Relaxed structures: Pm-3m CoGa(111) on P21/c La2Si2O7(001)

7 cells of CoGa(111) on 2 of La2Si2O7(001), with [12-3] along [110]; the film is strained by +2.2% and −4.8% in the plane and +1.3% along its normal. The learned potential PET-MAD placed the film on the substrate, for up to three pairs of terminations. DFT then relaxed up to 6 Å on each side of the interface, with the rest of the substrate held and the rest of the film rigid, and the same atoms of each slab alone.

The interface (56 Co, 56 Ga, 24 La, 84 O and 24 Si atoms), relaxed in r2SCAN+rVV10:
244
Lattice="5.4243 8.7458 0 -5.4243 8.7458 0 0 0 48" pbc="T T F"
O -1.926 3.251 7.319
O -1.926 11.997 7.319
O 0.544 3.92 7.943
La -3.741 10.898 7.857
La 1.684 10.898 7.857
O 0.544 12.666 7.943
Si -1.016 4.219 8.262
O -1.374 5.777 8.297
Si -1.016 12.964 8.262
O -1.374 14.523 8.297
O 0.098 1.232 9.531
O -4.178 6.981 9.468
O 1.246 6.981 9.468
O 0.098 9.978 9.531
La -1.108 7.543 9.554
La 4.316 7.543 9.554
O -1.272 3.617 9.807
O -2.484 9.982 9.765
O 2.94 9.982 9.765
O -1.272 12.363 9.807
Si -1.139 2.062 10.232
Si -1.139 10.808 10.232
Si -3.954 6.635 11.011
Si 1.471 6.635 11.011
O 1.414 5.079 11.482
O -2.571 7.35 11.514
O 2.853 7.35 11.514
O 1.414 13.825 11.482
O 0.222 7.448 11.736
O 0.222 16.194 11.736
O -0.895 1.913 11.817
La -3.961 9.674 11.78
La 1.464 9.674 11.78
O -0.895 10.659 11.817
O -3.46 11.619 12.909
O 1.965 11.619 12.909
Si 1.575 4.435 12.973
Si 1.575 13.18 12.973
La -1.223 7.076 13.659
La 4.201 7.076 13.659
O -2.616 5.109 13.787
O 2.808 5.109 13.787
O 0.219 4.668 13.853
O -2.697 9.041 13.95
O 2.728 9.041 13.95
O 0.219 13.414 13.853
O 0.138 0.736 14.016
O 0.138 9.482 14.016
La -1.255 2.703 14.143
La -1.255 11.449 14.143
Si -4.053 8.808 14.83
Si 1.371 8.808 14.83
O -4.443 7.246 14.894
O 0.981 7.246 14.894
La 1.495 5.317 16.014
O -1.645 6.428 15.958
O 3.78 6.428 15.958
La 1.495 14.063 16.014
O -2.654 11.843 16.149
O 2.77 11.843 16.149
O -3.883 9.431 16.324
O 1.542 9.431 16.324
O 0.181 3.019 16.406
O 0.181 11.764 16.406
Si -3.879 10.971 16.83
Si 1.545 10.971 16.83
Si -1.358 6.52 17.541
Si -1.358 15.266 17.541
O 0.006 5.727 17.965
O -1.354 8.061 18.047
O 4.07 8.061 18.047
O 0.006 14.473 17.965
O -2.583 5.648 18.222
O 2.841 5.648 18.222
La -1.307 3.428 18.357
O -3.592 11.064 18.413
O 1.832 11.064 18.413
La -1.307 12.174 18.357
O -0.794 1.5 19.477
Si -1.184 8.684 19.541
Si 4.24 8.684 19.541
O -0.794 10.246 19.477
La 1.442 6.043 20.228
La 1.442 14.788 20.228
O 0.049 8.01 20.355
O -2.54 8.451 20.421
O 2.884 8.451 20.421
O 0.049 16.756 20.355
O -0.031 4.078 20.518
O -0.031 12.824 20.518
O -2.621 12.383 20.584
O 2.803 12.383 20.584
La -4.014 10.415 20.712
La 1.41 10.415 20.712
Si -1.384 4.289 21.425
Si -1.389 13.049 21.406
O -1.777 14.615 21.447
O -1.759 5.853 21.523
O 1.081 6.814 22.519
La 4.169 7.808 22.541
La -1.273 7.88 22.544
O 0.977 15.346 22.518
O -0.026 10.104 22.643
O 0.007 1.248 22.678
O -1.187 3.638 22.921
O 2.785 10.149 22.914
O -1.294 12.446 22.914
O -2.603 10.071 23.041
Si -1.233 2.076 23.399
Si -1.238 10.905 23.437
Si 1.281 6.879 24.098
Si 1.302 15.244 24.092
O -2.697 7.209 24.465
O 2.653 7.629 24.529
O 1.19 13.698 24.632
O 0.086 7.822 24.711
O 1.092 5.431 24.789
O 0.137 16.21 24.768
O -1.016 1.749 24.96
La -4.115 9.76 24.957
La 1.33 10.051 24.968
O -0.818 10.738 24.972
O -3.448 11.767 25.516
Si 1.451 4.41 26.04
La -1.129 6.38 26.308
Si 1.055 13.382 26.253
La 3.924 7.164 26.504
O 1.464 11.839 26.533
O -0.028 4.35 26.735
O -0.419 13.826 26.732
O -3.237 5.654 26.846
O 2.447 5.28 27.004
Co -1.516 13.616 28.344
Co 1.485 11.227 28.367
Co -0.221 3.773 28.502
Co -2.342 10.015 28.491
Co -3.217 6.413 28.573
Co 0.754 7.637 28.575
Co 4.787 8.78 28.591
Ga 2.476 9.189 28.871
Ga 0.862 1.738 28.972
Ga -2.433 4.189 29.087
Ga 1.531 5.418 29.05
Ga -1.524 7.949 29.074
Ga -0.725 11.577 29.075
Ga -0.026 15.386 29.2
Co -0.76 5.839 29.969
Co 3.105 7.077 29.96
Co -3.832 8.335 30.041
Co 0.094 9.559 30.018
Co 3.945 10.857 29.99
Co -3.044 12.108 29.995
Co 0.751 13.302 30.027
Ga 0.08 3.739 30.83
Ga -2.249 9.988 30.823
Ga 1.641 11.209 30.777
Ga -1.504 13.723 30.793
Ga -3.041 6.231 30.869
Ga 0.842 7.463 30.87
Ga 4.705 8.743 30.877
Co 0.86 1.653 31.665
Co -2.257 4.141 31.674
Co 1.635 5.385 31.684
Co -1.462 7.898 31.671
Co 2.406 9.134 31.654
Co -0.684 11.638 31.682
Co 0.06 15.379 31.7
Ga -0.677 5.795 32.449
Ga 3.976 10.796 32.45
Ga 3.195 7.044 32.454
Ga -3.773 8.304 32.464
Ga 0.11 9.546 32.459
Ga -2.992 12.038 32.455
Ga 0.876 13.283 32.467
Co 0.115 3.709 33.315
Co -2.984 6.207 33.323
Co 0.892 7.451 33.329
Co 4.761 8.705 33.329
Co -2.203 9.953 33.319
Co 1.673 11.199 33.308
Co -1.434 13.701 33.313
Ga 0.916 1.611 34.132
Ga -2.184 4.11 34.132
Ga 1.691 5.36 34.132
Ga -1.409 7.858 34.132
Ga 2.465 9.108 34.132
Ga -0.634 11.607 34.132
Ga 0.141 15.355 34.132
Co -0.634 5.776 34.962
Co 3.24 7.026 34.962
Co -3.734 8.275 34.962
Co 0.141 9.524 34.962
Co 4.015 10.774 34.962
Co -2.959 12.023 34.962
Co 0.916 13.272 34.962
Ga 0.171 3.682 35.773
Ga -2.929 6.181 35.773
Ga 0.945 7.43 35.773
Ga 4.82 8.679 35.773
Ga -2.154 9.929 35.773
Ga 1.72 11.178 35.773
Ga -1.379 13.677 35.773
Co 0.97 1.59 36.59
Co -2.129 4.088 36.59
Co 1.745 5.338 36.59
Co -1.354 7.837 36.59
Co 2.52 9.086 36.59
Co -0.579 11.585 36.59
Co 0.196 15.333 36.59
Ga -0.563 5.748 37.436
Ga 3.311 6.997 37.436
Ga -3.663 8.246 37.436
Ga 0.212 9.496 37.436
Ga 4.086 10.745 37.436
Ga -2.888 11.995 37.436
Ga 0.987 13.244 37.436
Co 0.243 3.651 38.205
Co -2.856 6.15 38.205
Co 1.018 7.399 38.205
Co 4.893 8.649 38.205
Co -2.081 9.898 38.205
Co 1.793 11.148 38.205
Co -1.306 13.646 38.205
Ga -2.075 4.063 39.157
Ga 1.799 5.312 39.157
Ga -1.3 7.811 39.157
Ga 2.574 9.06 39.157
Ga -4.4 10.31 39.157
Ga -0.525 11.559 39.157
Ga 0.249 15.307 39.157
Co -0.5 5.715 39.848
Co 3.375 6.965 39.848
Co -3.599 8.214 39.848
Co 0.275 9.464 39.848
Co 4.15 10.713 39.848
Co -2.825 11.962 39.848
Co 1.05 13.212 39.848
Ga 0.3 3.619 40.73
Ga -2.799 6.118 40.73
Ga 1.075 7.367 40.73
Ga 4.95 8.617 40.73
Ga -2.024 9.866 40.73
Ga 1.85 11.116 40.73
Ga -1.249 13.614 40.73

The strained slab of Pm-3m CoGa(111) alone (56 Co and 56 Ga atoms), relaxed in r2SCAN+rVV10:
112
Lattice="5.4243 8.7458 0 -5.4243 8.7458 0 0 0 25.6" pbc="T T F"
Co -0.035 3.797 6.692
Co -3.135 6.296 6.692
Co 0.74 7.545 6.693
Co 4.615 8.794 6.692
Co -2.359 10.044 6.692
Co 1.515 11.293 6.692
Co -1.585 13.792 6.692
Ga 0.801 1.679 7.182
Ga -2.299 4.178 7.182
Ga 1.575 5.428 7.182
Ga -1.524 7.926 7.182
Ga 2.351 9.176 7.182
Ga -0.749 11.675 7.182
Ga 0.025 15.423 7.182
Co -0.738 5.838 8.153
Co 3.136 7.087 8.153
Co -3.838 8.337 8.153
Co 0.037 9.586 8.153
Co 3.911 10.836 8.153
Co -3.063 12.085 8.153
Co 0.811 13.334 8.153
Ga 0.075 3.739 8.993
Ga -3.025 6.238 8.993
Ga 0.85 7.487 8.993
Ga 4.724 8.736 8.993
Ga -2.25 9.986 8.993
Ga 1.625 11.235 8.993
Ga -1.475 13.734 8.993
Co 0.864 1.652 9.826
Co -2.236 4.15 9.826
Co 1.639 5.4 9.827
Co -1.461 7.899 9.826
Co 2.414 9.148 9.826
Co -0.686 11.647 9.826
Co 0.089 15.395 9.826
Ga -0.66 5.805 10.607
Ga 3.215 7.054 10.607
Ga -3.759 8.303 10.607
Ga 0.115 9.553 10.607
Ga 3.99 10.802 10.607
Ga -2.985 12.052 10.607
Ga 0.89 13.301 10.607
Co 0.133 3.715 11.476
Co -2.966 6.214 11.476
Co 0.908 7.464 11.477
Co 4.783 8.713 11.476
Co -2.191 9.963 11.476
Co 1.683 11.212 11.476
Co -1.417 13.711 11.476
Ga 0.934 1.621 12.283
Ga -2.166 4.12 12.283
Ga 1.709 5.37 12.283
Ga -1.391 7.868 12.283
Ga 2.484 9.118 12.283
Ga -0.616 11.616 12.283
Ga 0.159 15.365 12.283
Co -0.616 5.786 13.112
Co 3.258 7.035 13.112
Co -3.716 8.285 13.112
Co 0.159 9.534 13.112
Co 4.033 10.784 13.112
Co -2.941 12.033 13.112
Co 0.934 13.282 13.112
Ga 0.189 3.692 13.924
Ga -2.911 6.191 13.924
Ga 0.964 7.44 13.924
Ga 4.838 8.689 13.924
Ga -2.136 9.939 13.924
Ga 1.738 11.188 13.924
Ga -1.361 13.687 13.924
Co 0.989 1.6 14.741
Co -2.111 4.098 14.741
Co 1.763 5.348 14.741
Co -1.336 7.846 14.741
Co 2.538 9.096 14.741
Co -0.561 11.595 14.741
Co 0.214 15.343 14.741
Ga -0.545 5.758 15.587
Ga 3.329 7.007 15.587
Ga -3.645 8.256 15.587
Ga 0.23 9.506 15.587
Ga 4.104 10.755 15.587
Ga -2.87 12.004 15.587
Ga 1.005 13.254 15.587
Co 0.262 3.661 16.356
Co -2.838 6.16 16.356
Co 1.036 7.409 16.356
Co 4.911 8.659 16.356
Co -2.063 9.908 16.356
Co 1.811 11.158 16.356
Co -1.288 13.656 16.356
Ga -2.057 4.073 17.308
Ga 1.817 5.322 17.308
Ga -1.282 7.821 17.308
Ga 2.592 9.07 17.308
Ga -4.382 10.32 17.308
Ga -0.507 11.569 17.308
Ga 0.268 15.317 17.308
Co -0.482 5.725 17.999
Co 3.393 6.975 17.999
Co -3.581 8.224 17.999
Co 0.293 9.473 17.999
Co 4.168 10.723 17.999
Co -2.806 11.972 17.999
Co 1.068 13.222 17.999
Ga 0.318 3.629 18.881
Ga -2.781 6.128 18.881
Ga 1.093 7.377 18.881
Ga 4.968 8.627 18.881
Ga -2.006 9.876 18.881
Ga 1.868 11.126 18.881
Ga -1.231 13.624 18.881

The interface (56 Co, 56 Ga, 24 La, 84 O and 24 Si atoms), relaxed in r2SCAN+rVV10:
244
Lattice="5.4243 8.7458 0 -5.4243 8.7458 0 0 0 48" pbc="T T F"
O -0.005 4.089 7.032
O -0.005 12.835 7.032
O -2.684 12.591 7.201
O 2.74 12.591 7.201
La 1.495 5.597 7.282
La 1.495 14.343 7.282
Si -1.318 4.247 7.931
Si -1.318 12.992 7.931
O -1.51 5.895 8.167
O -1.51 14.64 8.167
O 1.218 6.728 9.329
O 1.218 15.474 9.329
O -1.134 3.49 9.364
O -1.134 12.236 9.364
O 0.071 1.001 9.618
La -1.241 7.782 9.565
La 4.183 7.782 9.565
O 0.071 9.747 9.618
O -2.416 9.898 9.952
O 3.008 9.898 9.952
Si -1.078 2.062 10.136
Si -1.078 10.808 10.136
Si -4.023 6.577 10.935
Si 1.401 6.577 10.935
O 1.389 5.036 11.408
O -2.671 7.328 11.426
O 2.753 7.328 11.426
O 1.389 13.782 11.408
O 0.139 7.409 11.571
O 0.139 16.154 11.571
O -0.738 2.287 11.713
La -4.012 9.739 11.679
La 1.412 9.739 11.679
O -0.738 11.032 11.713
O -3.46 11.619 12.85
O 1.965 11.619 12.85
Si 1.575 4.435 12.913
Si 1.575 13.18 12.913
La -1.223 7.076 13.6
La 4.201 7.076 13.6
O -2.616 5.109 13.728
O 2.808 5.109 13.728
O 0.219 4.668 13.794
O 0.219 13.414 13.794
O -2.697 9.041 13.891
O 2.728 9.041 13.891
O 0.138 0.736 13.957
O 0.138 9.482 13.957
La -1.255 2.703 14.084
La -1.255 11.449 14.084
O -4.443 7.246 14.835
O 0.981 7.246 14.835
Si -4.053 8.808 14.771
Si 1.371 8.808 14.771
O -1.645 6.428 15.899
O 3.78 6.428 15.899
La 1.495 5.317 15.955
La 1.495 14.063 15.955
O -2.654 11.843 16.09
O 2.77 11.843 16.09
O 0.181 3.019 16.346
O -3.883 9.431 16.264
O 1.542 9.431 16.264
O 0.181 11.764 16.346
Si -3.879 10.971 16.771
Si 1.545 10.971 16.771
Si -1.358 6.52 17.482
Si -1.358 15.266 17.482
O 0.006 5.727 17.906
O 0.006 14.473 17.906
O -1.354 8.061 17.988
O 4.07 8.061 17.988
O -2.583 5.648 18.163
O 2.841 5.648 18.163
La -1.307 3.428 18.298
La -1.307 12.174 18.298
O -3.592 11.064 18.354
O 1.832 11.064 18.354
O -0.794 1.5 19.418
O -0.794 10.246 19.418
Si -1.184 8.684 19.482
Si 4.24 8.684 19.482
La 1.442 6.043 20.169
La 1.442 14.788 20.169
O 0.049 8.01 20.296
O 0.049 16.756 20.296
O -2.54 8.451 20.362
O 2.884 8.451 20.362
O -0.031 4.078 20.459
O -2.621 12.383 20.525
O 2.803 12.383 20.525
O -0.031 12.824 20.459
La -4.014 10.415 20.652
La 1.41 10.415 20.652
Si -1.385 4.314 21.343
Si -1.391 13.074 21.333
O -1.811 5.862 21.399
O 3.627 5.88 21.383
O 0.873 6.437 22.483
La -1.252 7.791 22.519
La 4.187 7.796 22.547
O 0.93 15.294 22.493
O 0.059 1.302 22.639
O 0.044 10.102 22.744
O -1.202 3.685 22.846
O -2.604 10.165 22.822
O 2.863 10.125 22.933
O -1.231 12.475 22.859
Si -1.174 2.137 23.316
Si -1.251 10.916 23.314
Si 1.202 6.687 24.041
Si -4.149 6.76 24.056
O 2.572 7.521 24.274
O -2.82 7.666 24.289
O 0.074 7.746 24.575
O 0.131 16.534 24.623
La -3.955 9.699 24.798
La 1.417 9.658 24.832
O 1.34 14.066 24.78
O -0.832 1.955 24.894
O 1.126 5.259 24.851
O -1.218 10.788 24.936
O 1.91 11.747 25.842
Si 1.68 13.33 26.182
Si 1.254 5.014 26.452
O 1.46 3.344 26.608
La -1.487 12.473 26.558
La -1.156 3.091 26.895
O -2.416 5.092 26.912
O 2.62 5.721 26.946
O 0.378 13.568 27.115
O -0.032 5.338 27.32
Co 1.705 2.765 28.64
Co -1.486 5.537 28.593
Co 2.688 6.515 28.685
Co -4.484 7.917 28.798
Co -0.626 9.151 28.788
Co 3.132 10.303 28.911
Co 0.268 12.721 28.858
Ga 1.605 8.588 29.186
Ga 0.033 1.219 29.273
Ga -2.245 7.57 29.329
Ga 0.899 4.96 29.374
Ga -1.466 11.204 29.379
Ga -0.539 14.924 29.361
Ga 2.494 12.482 29.452
Co 3.941 8.268 30.247
Co -0.677 3.313 30.268
Co 0.053 7.032 30.267
Co -3.046 9.59 30.3
Co 0.879 10.784 30.307
Co -2.198 13.311 30.259
Co 1.701 14.581 30.293
Ga 1.612 2.923 31.052
Ga -1.481 5.417 31.058
Ga 2.372 6.655 31.059
Ga -4.606 7.915 31.116
Ga -0.715 9.149 31.108
Ga 0.084 12.895 31.149
Ga 3.166 10.38 31.176
Co 0.051 1.259 31.936
Co 0.822 4.992 31.944
Co 1.592 8.721 31.936
Co -1.512 11.24 31.95
Co -2.282 7.499 31.959
Co 2.399 12.498 31.976
Co -0.726 14.979 31.953
Ga -0.741 3.345 32.738
Ga 0.023 7.085 32.727
Ga 3.899 8.329 32.719
Ga -3.08 9.591 32.735
Ga 0.803 10.824 32.736
Ga -2.304 13.334 32.725
Ga 1.577 14.59 32.741
Co 1.558 2.933 33.583
Co -1.538 5.432 33.588
Co 2.335 6.673 33.583
Co -4.644 7.93 33.598
Co -0.767 9.176 33.596
Co 3.115 10.421 33.61
Co 0.011 12.92 33.6
Ga -0.013 1.275 34.407
Ga 0.762 5.023 34.407
Ga -2.338 7.522 34.407
Ga 1.536 8.771 34.407
Ga -1.563 11.27 34.407
Ga 2.311 12.52 34.407
Ga -0.788 15.018 34.407
Co -0.788 3.357 35.236
Co -0.013 7.105 35.236
Co 3.861 8.355 35.236
Co -3.113 9.604 35.236
Co 0.761 10.854 35.236
Co -2.338 13.352 35.236
Co 1.536 14.602 35.236
Ga 1.507 2.953 36.048
Ga -1.593 5.452 36.048
Ga 2.282 6.701 36.048
Ga -4.692 7.95 36.048
Ga -0.818 9.2 36.048
Ga 3.056 10.449 36.048
Ga -0.043 12.948 36.048
Co -0.068 1.297 36.865
Co 0.707 5.045 36.865
Co -2.393 7.544 36.865
Co 1.482 8.793 36.865
Co -1.618 11.292 36.865
Co 2.257 12.541 36.865
Co -0.843 15.04 36.865
Ga -0.859 3.386 37.711
Ga -0.084 7.134 37.711
Ga 3.79 8.383 37.711
Ga -3.184 9.633 37.711
Ga 0.691 10.882 37.711
Ga -2.409 13.381 37.711
Ga 1.466 14.63 37.711
Co 1.434 2.983 38.48
Co -1.666 5.482 38.48
Co 2.209 6.731 38.48
Co -4.765 7.981 38.48
Co -0.891 9.23 38.48
Co 2.984 10.48 38.48
Co -0.116 12.979 38.48
Ga -0.122 1.322 39.432
Ga 0.653 5.071 39.432
Ga -2.447 7.569 39.432
Ga 1.428 8.819 39.432
Ga -1.672 11.318 39.432
Ga 2.203 12.567 39.432
Ga -0.897 15.066 39.432
Co -0.923 3.418 40.122
Co -0.148 7.166 40.122
Co 3.727 8.415 40.122
Co -3.247 9.665 40.122
Co 0.627 10.914 40.122
Co -2.472 13.413 40.122
Co 1.402 14.662 40.122
Ga 1.377 3.015 41.005
Ga -1.723 5.514 41.005
Ga 2.152 6.763 41.005
Ga -4.822 8.013 41.005
Ga -0.948 9.262 41.005
Ga 2.927 10.512 41.005
Ga -0.173 13.01 41.005

The interface (56 Co, 56 Ga, 24 La, 84 O and 24 Si atoms), relaxed in r2SCAN+rVV10:
244
Lattice="5.4243 8.7458 0 -5.4243 8.7458 0 0 0 48" pbc="T T F"
O -1.926 3.251 7.359
O -1.926 11.997 7.359
La -3.741 10.898 7.897
La 1.684 10.898 7.897
O 0.544 3.92 7.982
O 0.544 12.666 7.982
Si -1.016 4.219 8.302
O -1.374 5.777 8.337
Si -1.016 12.964 8.302
O -1.374 14.523 8.337
O -4.178 6.981 9.507
O 1.246 6.981 9.507
O 0.098 1.232 9.57
La -1.108 7.543 9.594
La 4.316 7.543 9.594
O 0.098 9.978 9.57
O -1.272 3.617 9.846
O -2.484 9.982 9.804
O 2.94 9.982 9.804
O -1.272 12.363 9.846
Si -1.139 2.062 10.271
Si -1.139 10.808 10.271
Si -3.954 6.635 11.05
Si 1.471 6.635 11.05
O 1.414 5.079 11.521
O 1.414 13.825 11.521
O -2.571 7.35 11.554
O 2.853 7.35 11.554
O 0.222 7.448 11.775
La -3.961 9.674 11.819
La 1.464 9.674 11.819
O 0.222 16.194 11.775
O -0.895 1.913 11.857
O -0.895 10.659 11.857
O -3.46 11.619 12.948
O 1.965 11.619 12.948
Si 1.575 4.435 13.012
Si 1.575 13.18 13.012
La -1.223 7.076 13.699
La 4.201 7.076 13.699
O -2.616 5.109 13.826
O 2.808 5.109 13.826
O 0.219 4.668 13.892
O 0.219 13.414 13.892
O -2.697 9.041 13.989
O 2.728 9.041 13.989
O 0.138 0.736 14.055
O 0.138 9.482 14.055
La -1.255 2.703 14.182
La -1.255 11.449 14.182
O -4.443 7.246 14.933
O 0.981 7.246 14.933
Si -4.053 8.808 14.87
Si 1.371 8.808 14.87
O -1.645 6.428 15.998
O 3.78 6.428 15.998
La 1.495 5.317 16.053
La 1.495 14.063 16.053
O -2.654 11.843 16.189
O 2.77 11.843 16.189
O 0.181 3.019 16.445
O -3.883 9.431 16.363
O 1.542 9.431 16.363
O 0.181 11.764 16.445
Si -3.879 10.971 16.869
Si 1.545 10.971 16.869
Si -1.358 6.52 17.581
Si -1.358 15.266 17.581
O 0.006 5.727 18.005
O 0.006 14.473 18.005
O -1.354 8.061 18.087
O 4.07 8.061 18.087
O -2.583 5.648 18.261
O 2.841 5.648 18.261
La -1.307 3.428 18.396
La -1.307 12.174 18.396
O -3.592 11.064 18.452
O 1.832 11.064 18.452
O -0.794 1.5 19.517
O -0.794 10.246 19.517
Si -1.184 8.684 19.58
Si 4.24 8.684 19.58
La 1.442 6.043 20.267
La 1.442 14.788 20.267
O 0.049 8.01 20.395
O 0.049 16.756 20.395
O -2.54 8.451 20.461
O 2.884 8.451 20.461
O -0.031 4.078 20.558
O -2.621 12.383 20.624
O 2.803 12.383 20.624
O -0.031 12.824 20.558
La -4.014 10.415 20.751
La 1.41 10.415 20.751
Si -1.384 4.3 21.454
O -1.779 5.86 21.526
Si -1.387 13.035 21.457
O -1.759 14.605 21.541
O 1.052 15.518 22.533
O 1.01 6.575 22.624
La -1.313 7.844 22.599
La 4.2 7.853 22.557
O 0.003 1.285 22.719
O -0.037 10.023 22.677
O 2.788 10.222 22.914
O -1.27 12.387 22.945
O -1.166 3.694 22.966
O -2.622 10.04 23.099
Si -1.231 2.128 23.43
Si -1.243 10.847 23.478
Si 1.283 15.298 24.108
Si 1.325 6.828 24.159
O 2.607 7.802 24.453
O 1.268 13.695 24.472
O -2.771 7.318 24.571
O 0.052 7.646 24.775
O 0.03 16.119 24.809
La 1.365 9.99 24.948
O -1.034 1.796 24.989
O -0.796 10.668 25.002
O 1.695 5.558 25.108
La -4.171 9.749 25.056
O -3.433 11.73 25.597
Si 1.038 13.314 26.058
Si 1.538 4.35 26.232
La -1.271 6.431 26.386
La 3.707 6.87 26.424
O 1.536 11.824 26.419
O -0.513 13.603 26.424
O -0.03 4.398 26.665
O -3.427 5.688 26.761
O 2.452 4.944 27.473
Ga -1.115 13.326 28.3
Ga -0.355 3.546 28.417
Ga 1.539 11.258 28.432
Ga 0.751 7.634 28.46
Ga 4.761 8.834 28.522
Ga -2.332 9.993 28.467
Ga -3.374 6.188 28.625
Co 1.5 5.432 29.249
Co -1.617 7.819 29.28
Co 2.342 9.14 29.318
Co 0.813 1.706 29.395
Co -0.146 15.344 29.445
Co -0.755 11.509 29.541
Co -2.369 4.105 29.57
Ga -0.765 5.752 29.981
Ga 3.072 7.003 30.046
Ga -3.901 8.29 30.057
Ga 0.015 9.463 30.099
Ga 3.869 10.756 30.129
Ga -3.053 12.062 30.065
Ga 0.778 13.239 30.139
Co 0.03 3.694 30.995
Co 0.768 7.393 30.967
Co 4.646 8.689 31.019
Co -2.327 9.914 31.029
Co -1.528 13.676 31.002
Co -3.092 6.195 31.052
Co 1.554 11.152 31.058
Ga 0.814 1.594 31.804
Ga 1.601 5.328 31.751
Ga -1.517 7.823 31.772
Ga 2.35 9.058 31.781
Ga 0.028 15.336 31.827
Ga -2.276 4.086 31.878
Ga -0.749 11.57 31.869
Co -0.711 5.749 32.634
Co 3.14 6.989 32.647
Co -3.829 8.243 32.653
Co 0.048 9.462 32.659
Co 3.923 10.727 32.664
Co -3.054 11.994 32.658
Co 0.83 13.242 32.666
Ga 0.074 3.652 33.453
Ga -3.024 6.155 33.476
Ga 0.849 7.385 33.454
Ga 4.719 8.643 33.466
Ga -2.259 9.888 33.465
Ga 1.617 11.134 33.472
Ga -1.484 13.646 33.457
Co 0.867 1.552 34.301
Co -2.233 4.051 34.301
Co 1.642 5.301 34.301
Co -1.458 7.799 34.301
Co 2.416 9.049 34.301
Co -0.683 11.548 34.301
Co 0.092 15.296 34.301
Ga -0.683 5.717 35.131
Ga 3.191 6.966 35.131
Ga -3.783 8.216 35.131
Ga 0.092 9.465 35.131
Ga 3.966 10.715 35.131
Ga -3.008 11.964 35.131
Ga 0.867 13.213 35.131
Co 0.121 3.623 35.928
Co -2.979 6.122 35.928
Co 0.896 7.371 35.928
Co 4.77 8.62 35.928
Co -2.204 9.87 35.928
Co 1.671 11.119 35.928
Co -1.429 13.618 35.928
Ga 0.917 1.534 36.785
Ga -2.183 4.032 36.785
Ga 1.692 5.282 36.785
Ga -1.408 7.781 36.785
Ga 2.467 9.03 36.785
Ga -0.633 11.529 36.785
Ga 0.142 15.277 36.785
Co -0.607 5.689 37.569
Co 3.268 6.938 37.569
Co -3.706 8.187 37.569
Co 0.168 9.437 37.569
Co 4.043 10.686 37.569
Co -2.931 11.935 37.569
Co 0.943 13.185 37.569
Ga 0.183 3.6 38.398
Ga -2.917 6.099 38.398
Ga 0.958 7.348 38.398
Ga 4.832 8.598 38.398
Ga -2.142 9.847 38.398
Ga 1.733 11.097 38.398
Ga -1.367 13.595 38.398
Co -2.107 4.001 39.224
Co 1.768 5.251 39.224
Co -1.332 7.749 39.224
Co 2.543 8.999 39.224
Co -4.431 10.248 39.224
Co -0.557 11.498 39.224
Co 0.218 15.246 39.224
Ga -0.545 5.661 40.201
Ga 3.329 6.911 40.201
Ga -3.645 8.16 40.201
Ga 0.23 9.409 40.201
Ga 4.104 10.659 40.201
Ga -2.87 11.908 40.201
Ga 1.005 13.158 40.201
Co 0.291 3.543 40.691
Co -2.808 6.042 40.691
Co 1.066 7.291 40.691
Co 4.941 8.54 40.691
Co -2.034 9.79 40.691
Co 1.841 11.039 40.691
Co -1.259 13.538 40.691
